Relaxed surfaces of Ba2PdGe2Si (Pmm2)

Miller indices refer to the conventional cell with roughly a = 4.1 Å, b = 5.0 Å, c = 7.7 Å. A slab's termination, or an adsorbate's site, needn't be the most stable one. Unless it was free, the lattice is the bulk crystal's, which may come from another functional.

A (110) slab (6 Ba, 6 Ge, 3 Pd and 3 Si atoms), relaxed in RPBE with the first 9 atoms held:
18
Lattice="6.6313 0 0 0 7.7889 0 0 0 23.9647" pbc="T T F"
Ba 6.146 3.989 6.685
Ge 2.873 5.363 6.755
Pd 3.106 2.886 6.932
Ba 1.081 0.081 8.208
Ge 4.467 1.258 8.254
Si 4.369 6.539 8.3
Pd 5.832 2.632 9.916
Ba 2.516 3.885 9.916
Ge 5.832 5.208 9.916
Ba 3.888 7.782 11.443
Si 0.577 6.57 11.522
Ge 0.494 1.277 11.62
Pd 1.88 2.625 13.199
Ge 1.914 5.215 13.168
Ba 5.234 3.859 13.285
Ge 3.355 1.142 14.582
Si 3.426 6.559 14.582
Ba 0.133 7.746 14.83

A (110) slab with CO added as an adsorbate (6 Ba, 1 C, 6 Ge, 1 O, 3 Pd and 3 Si atoms), relaxed in RPBE with the first 9 atoms held:
20
Lattice="6.6313 0 0 0 7.7889 0 0 0 23.9647" pbc="T T F"
Ba 0.145 7.775 6.614
Ge 3.357 1.166 6.83
Si 3.414 6.575 6.823
Pd 1.883 2.638 8.247
Ba 5.239 3.877 8.17
Ge 1.91 5.236 8.267
Ge 0.572 1.298 9.916
Si 0.572 6.599 9.916
Ba 3.888 7.786 9.916
Ba 2.485 3.89 11.426
Pd 5.854 2.657 11.537
Ge 5.8 5.246 11.504
Si 4.38 6.565 13.138
Ge 4.425 1.322 13.165
Ba 1.079 0.066 13.306
Ge 2.887 5.226 14.527
Pd 2.89 2.692 14.796
Ba 6.127 3.969 14.788
C 2.098 1.764 16.276
O 1.817 1.344 17.332

A (110) slab with CO added as an adsorbate (6 Ba, 1 C, 6 Ge, 1 O, 3 Pd and 3 Si atoms), relaxed in RPBE with the first 9 atoms held:
20
Lattice="6.6313 0 0 0 7.7889 0 0 0 23.9647" pbc="T T F"
Ba 0.145 7.775 6.614
Ge 3.357 1.166 6.83
Si 3.414 6.575 6.823
Pd 1.883 2.638 8.247
Ba 5.239 3.877 8.17
Ge 1.91 5.236 8.267
Ge 0.572 1.298 9.916
Si 0.572 6.599 9.916
Ba 3.888 7.786 9.916
Ba 2.489 3.887 11.441
Pd 5.852 2.662 11.53
Ge 5.807 5.248 11.512
Ge 4.423 1.324 13.141
Si 4.389 6.57 13.138
Ba 1.079 0.068 13.309
Ge 2.889 5.233 14.542
Pd 2.933 2.71 14.795
Ba 6.133 3.996 14.834
C 1.837 1.977 16.179
O 0.932 1.875 16.932

A (110) slab (6 Ba, 6 Ge, 3 Pd and 3 Si atoms), relaxed in RPBE with the first 9 atoms held:
18
Lattice="6.6313 0 0 0 7.7889 0 0 0 23.9647" pbc="T T F"
Ba 0.145 7.775 6.614
Ge 3.357 1.166 6.83
Si 3.414 6.575 6.823
Pd 1.883 2.638 8.247
Ba 5.239 3.877 8.17
Ge 1.91 5.236 8.267
Ge 0.572 1.298 9.916
Si 0.572 6.599 9.916
Ba 3.888 7.786 9.916
Ba 2.495 3.915 11.477
Ge 5.812 5.228 11.489
Pd 5.843 2.641 11.557
Si 4.379 6.548 13.146
Ba 1.086 0.1 13.244
Ge 4.468 1.269 13.194
Pd 3.12 2.9 14.509
Ba 6.148 4.011 14.747
Ge 2.858 5.371 14.668
